Relaxed structures: F-43m ZnS(100) on Fd-3m MgIn2S4(100)

4 cells of ZnS(100) on 1 of MgIn2S4(100), with [01-1] along [011]; the film is strained by +0.2% and +0.2% in the plane and −0.2% along its normal. The learned potential PET-MAD placed the film on the substrate, for up to three pairs of terminations. DFT then relaxed up to 6 Å on each side of the interface, with the rest of the substrate held and the rest of the film rigid, and the same atoms of each slab alone.

The interface (14 In, 7 Mg, 56 S and 28 Zn atoms), relaxed in r2SCAN+rVV10:
105
Lattice="7.6116 0 0 0 7.6116 0 0 0 51.84" pbc="T T F"
S 5.643 0.516 6.765
S 2.024 3.241 7.213
In 3.841 1.773 7.537
Mg 6.57 0.063 8.903
In 1.961 3.844 9.655
S 3.935 5.583 9.656
S 7.596 5.63 9.91
S 7.507 2.088 10.017
S 3.897 1.944 10.072
In 5.653 3.881 10.27
Mg 3.842 7.392 11.311
S 1.859 3.844 12.399
In 0.074 1.936 12.601
In 0.106 5.737 12.594
S 1.84 0.024 12.681
S 5.902 3.853 12.745
S 5.882 7.595 12.676
Mg 3.806 3.806 13.952
S 0 1.8 15.225
S 0 5.811 15.225
In 1.903 0 15.297
In 5.709 0 15.297
S 3.806 1.8 15.37
S 3.806 5.811 15.37
Mg 0 3.806 16.643
S 2.006 0 17.916
S 5.606 0 17.916
In 3.806 1.903 17.989
In 3.806 5.709 17.989
S 2.006 3.806 18.061
S 5.606 3.806 18.061
Mg 0 0 19.334
S 3.801 2.021 20.604
S 3.804 5.591 20.602
S 7.578 2.011 20.746
In 1.866 3.806 20.675
In 5.695 3.806 20.665
S 7.579 5.6 20.745
Mg 4.044 0 21.985
S 1.815 0.003 23.137
S 1.706 3.807 23.27
S 5.782 3.809 23.325
In 7.517 1.882 23.379
In 7.52 5.734 23.376
S 5.845 0 23.63
Mg 3.724 3.803 24.651
In 2.141 7.609 25.544
S 0.289 1.88 26.08
S 0.286 5.727 26.081
S 3.85 1.873 26.159
S 3.85 5.736 26.159
Zn 5.921 1.801 27.314
Zn 5.921 5.807 27.316
Zn 2.043 2.08 27.619
Zn 2.041 5.54 27.622
S 5.862 3.803 28.658
S 2.037 0.004 28.818
S 5.854 7.61 28.785
S 2.032 3.808 29.043
Zn 0.127 7.609 30.137
Zn 3.958 7.61 30.13
Zn 0.012 3.804 30.176
Zn 4.075 3.805 30.154
S 0.127 1.893 31.493
S 3.963 1.897 31.485
S 0.126 5.715 31.492
S 3.962 5.713 31.485
Zn 2.045 1.901 32.825
Zn 5.85 1.901 32.825
Zn 2.045 5.706 32.825
Zn 5.85 5.706 32.825
S 2.045 3.804 34.165
S 5.85 3.804 34.165
S 2.045 7.609 34.165
S 5.85 7.609 34.165
Zn 0.142 3.804 35.504
Zn 3.947 3.804 35.504
Zn 0.142 7.609 35.504
Zn 3.947 7.609 35.504
S 0.142 1.901 36.844
S 3.947 1.901 36.844
S 0.142 5.706 36.844
S 3.947 5.706 36.844
Zn 2.045 1.901 38.184
Zn 5.85 1.901 38.184
Zn 2.045 5.706 38.184
Zn 5.85 5.706 38.184
S 2.042 3.804 39.506
S 5.848 3.804 39.535
S 2.042 7.609 39.535
S 5.848 7.61 39.506
Zn 0.113 0.001 40.857
Zn 3.971 0.001 40.859
Zn 0.165 3.807 40.859
Zn 3.919 3.806 40.857
S 0.139 1.903 42.21
S 3.941 1.904 42.208
S 0.136 5.71 42.208
S 3.945 5.709 42.21
Zn 2.042 1.45 43.468
Zn 5.846 2.355 43.467
Zn 5.848 5.255 43.468
Zn 2.041 6.161 43.467
S 5.845 3.804 45.075
S 2.039 7.609 45.075

The strained slab of F-43m ZnS(100) alone (28 S and 28 Zn atoms), relaxed in r2SCAN+rVV10:
56
Lattice="7.6116 0 0 0 7.6116 0 0 0 33.6" pbc="T T F"
S 0.141 1.899 7.209
S 3.946 5.705 7.209
Zn 1.58 1.904 8.831
Zn 6.312 1.903 8.829
Zn 2.506 5.709 8.829
Zn 5.385 5.71 8.831
S 2.044 0 10.094
S 5.849 0 10.094
S 2.043 3.806 10.094
S 5.85 3.806 10.094
Zn 3.946 0.024 11.446
Zn 0.141 3.83 11.446
Zn 3.947 3.779 11.445
Zn 0.141 7.585 11.445
S 0.142 1.901 12.773
S 3.947 1.902 12.794
S 0.141 5.707 12.794
S 3.947 5.707 12.773
Zn 2.045 1.901 14.121
Zn 5.85 1.901 14.121
Zn 2.045 5.706 14.121
Zn 5.85 5.706 14.121
S 2.045 3.804 15.461
S 5.85 3.804 15.461
S 2.045 7.609 15.461
S 5.85 7.609 15.461
Zn 0.142 3.804 16.801
Zn 3.947 3.804 16.801
Zn 0.142 7.609 16.801
Zn 3.947 7.609 16.801
S 0.142 1.901 18.14
S 3.947 1.901 18.14
S 0.142 5.706 18.14
S 3.947 5.706 18.14
Zn 2.045 1.901 19.48
Zn 5.85 1.901 19.48
Zn 2.045 5.706 19.48
Zn 5.85 5.706 19.48
S 2.042 3.804 20.802
S 5.848 3.804 20.831
S 2.042 7.609 20.831
S 5.848 7.61 20.802
Zn 0.113 0.001 22.154
Zn 3.971 0.001 22.155
Zn 0.165 3.807 22.155
Zn 3.919 3.806 22.154
S 0.139 1.903 23.506
S 3.941 1.904 23.504
S 0.136 5.71 23.504
S 3.945 5.709 23.506
Zn 2.042 1.45 24.764
Zn 5.846 2.355 24.763
Zn 5.848 5.255 24.764
Zn 2.041 6.161 24.763
S 5.845 3.804 26.371
S 2.039 7.609 26.371

The interface (14 In, 7 Mg, 56 S and 28 Zn atoms), relaxed in r2SCAN+rVV10:
105
Lattice="7.6116 0 0 0 7.6116 0 0 0 51.84" pbc="T T F"
S 5.643 0.516 6.811
S 2.024 3.241 7.258
In 3.841 1.773 7.583
Mg 6.57 0.063 8.949
In 1.961 3.844 9.7
S 3.935 5.583 9.701
S 7.596 5.63 9.955
S 3.897 1.944 10.117
S 7.507 2.088 10.063
In 5.653 3.881 10.315
Mg 3.842 7.392 11.357
S 1.859 3.844 12.445
In 0.074 1.936 12.646
In 0.106 5.737 12.639
S 1.84 0.024 12.727
S 5.882 7.595 12.721
S 5.902 3.853 12.791
Mg 3.806 3.806 13.998
In 1.903 0 15.343
In 5.709 0 15.343
S 0 1.8 15.27
S 0 5.811 15.27
S 3.806 1.8 15.416
S 3.806 5.811 15.416
Mg 0 3.806 16.689
S 2.006 0 17.961
S 5.606 0 17.961
In 3.806 1.903 18.034
In 3.806 5.709 18.034
S 2.006 3.806 18.107
S 5.606 3.806 18.107
Mg 0 0 19.38
S 7.598 2.071 20.622
S 3.8 5.617 20.649
S 3.816 2.047 20.7
In 1.885 3.862 20.727
In 5.71 3.877 20.746
S 7.605 5.662 20.878
Mg 3.894 7.587 22.057
In 7.584 1.84 23.12
S 1.716 3.783 23.32
S 5.847 3.804 23.389
S 1.863 0.122 23.494
S 5.819 0.111 23.587
In 7.594 5.87 23.563
Mg 3.757 2.752 24.115
S 0.477 5.716 26.073
S 3.814 1.578 26.168
In 2.148 7.414 26.407
Zn 6.576 5.995 27.925
Zn 2.817 2.446 28.03
S 6.218 0.452 28.605
S 6.204 3.959 28.656
S 2.452 4.461 28.735
S 2.319 0.371 28.869
Zn 0.496 4.139 30
Zn 4.444 0.315 30.064
Zn 0.324 0.364 30.142
Zn 4.378 4.217 30.058
S 0.496 2.28 31.42
S 4.304 2.257 31.378
S 0.479 6.041 31.413
S 4.322 6.079 31.44
Zn 2.414 2.258 32.74
Zn 6.192 2.269 32.744
Zn 2.388 6.071 32.74
Zn 6.219 6.065 32.769
S 2.4 0.36 34.09
S 6.206 0.36 34.09
S 2.4 4.166 34.09
S 6.206 4.166 34.09
Zn 0.497 0.36 35.43
Zn 4.303 0.36 35.43
Zn 0.497 4.166 35.43
Zn 4.303 4.166 35.43
S 0.497 2.263 36.769
S 4.303 2.263 36.769
S 0.497 6.069 36.769
S 4.303 6.069 36.769
Zn 2.4 2.263 38.109
Zn 6.206 2.263 38.109
Zn 2.4 6.069 38.109
Zn 6.206 6.069 38.109
S 2.4 0.36 39.448
S 6.206 0.36 39.448
S 2.4 4.166 39.448
S 6.206 4.166 39.448
Zn 0.498 0.361 40.786
Zn 4.303 0.361 40.766
Zn 0.498 4.167 40.766
Zn 4.304 4.167 40.786
S 0.495 2.278 42.122
S 4.3 2.25 42.121
S 0.495 6.056 42.121
S 4.301 6.084 42.122
Zn 2.398 2.266 43.473
Zn 6.204 2.265 43.472
Zn 2.398 6.071 43.472
Zn 6.204 6.072 43.473
S 2.191 0.362 44.857
S 6.409 0.363 44.861
S 2.603 4.169 44.861
S 5.996 4.168 44.857
Zn 4.299 0.362 45.055
Zn 0.494 4.168 45.055

The strained slab of F-43m ZnS(100) alone (28 S and 28 Zn atoms), relaxed in r2SCAN+rVV10:
56
Lattice="7.6116 0 0 0 7.6116 0 0 0 30.24" pbc="T T F"
Zn 2.404 2.256 6.813
Zn 6.21 6.061 6.813
S 2.405 0.142 7.022
S 6.21 0.563 7.021
S 6.211 3.948 7.021
S 2.405 4.369 7.021
Zn 0.502 0.352 8.406
Zn 4.308 0.352 8.406
Zn 0.502 4.158 8.406
Zn 4.308 4.157 8.406
S 0.514 2.255 9.765
S 4.296 2.255 9.765
S 0.49 6.06 9.765
S 4.32 6.06 9.765
Zn 2.405 2.254 11.111
Zn 6.211 2.254 11.095
Zn 2.405 6.06 11.095
Zn 6.211 6.059 11.111
S 2.405 0.351 12.442
S 6.211 0.351 12.442
S 2.405 4.157 12.442
S 6.211 4.157 12.442
Zn 0.502 0.351 13.781
Zn 4.308 0.351 13.781
Zn 0.502 4.157 13.781
Zn 4.308 4.157 13.781
S 0.502 2.254 15.121
S 4.308 2.254 15.121
S 0.502 6.059 15.121
S 4.308 6.059 15.121
Zn 2.405 2.254 16.46
Zn 6.211 2.254 16.46
Zn 2.405 6.059 16.46
Zn 6.211 6.059 16.46
S 2.405 0.351 17.8
S 6.211 0.351 17.8
S 2.405 4.157 17.8
S 6.211 4.157 17.8
Zn 0.502 0.352 19.137
Zn 4.308 0.352 19.118
Zn 0.502 4.158 19.118
Zn 4.308 4.157 19.137
S 4.305 2.241 20.473
S 0.5 2.269 20.474
S 0.499 6.047 20.473
S 4.305 6.075 20.474
Zn 2.402 2.257 21.824
Zn 6.208 2.256 21.823
Zn 2.403 6.062 21.823
Zn 6.208 6.063 21.824
S 2.195 0.353 23.209
S 6.414 0.354 23.213
S 2.608 4.16 23.213
S 6.001 4.159 23.209
Zn 4.304 0.353 23.407
Zn 0.498 4.159 23.407
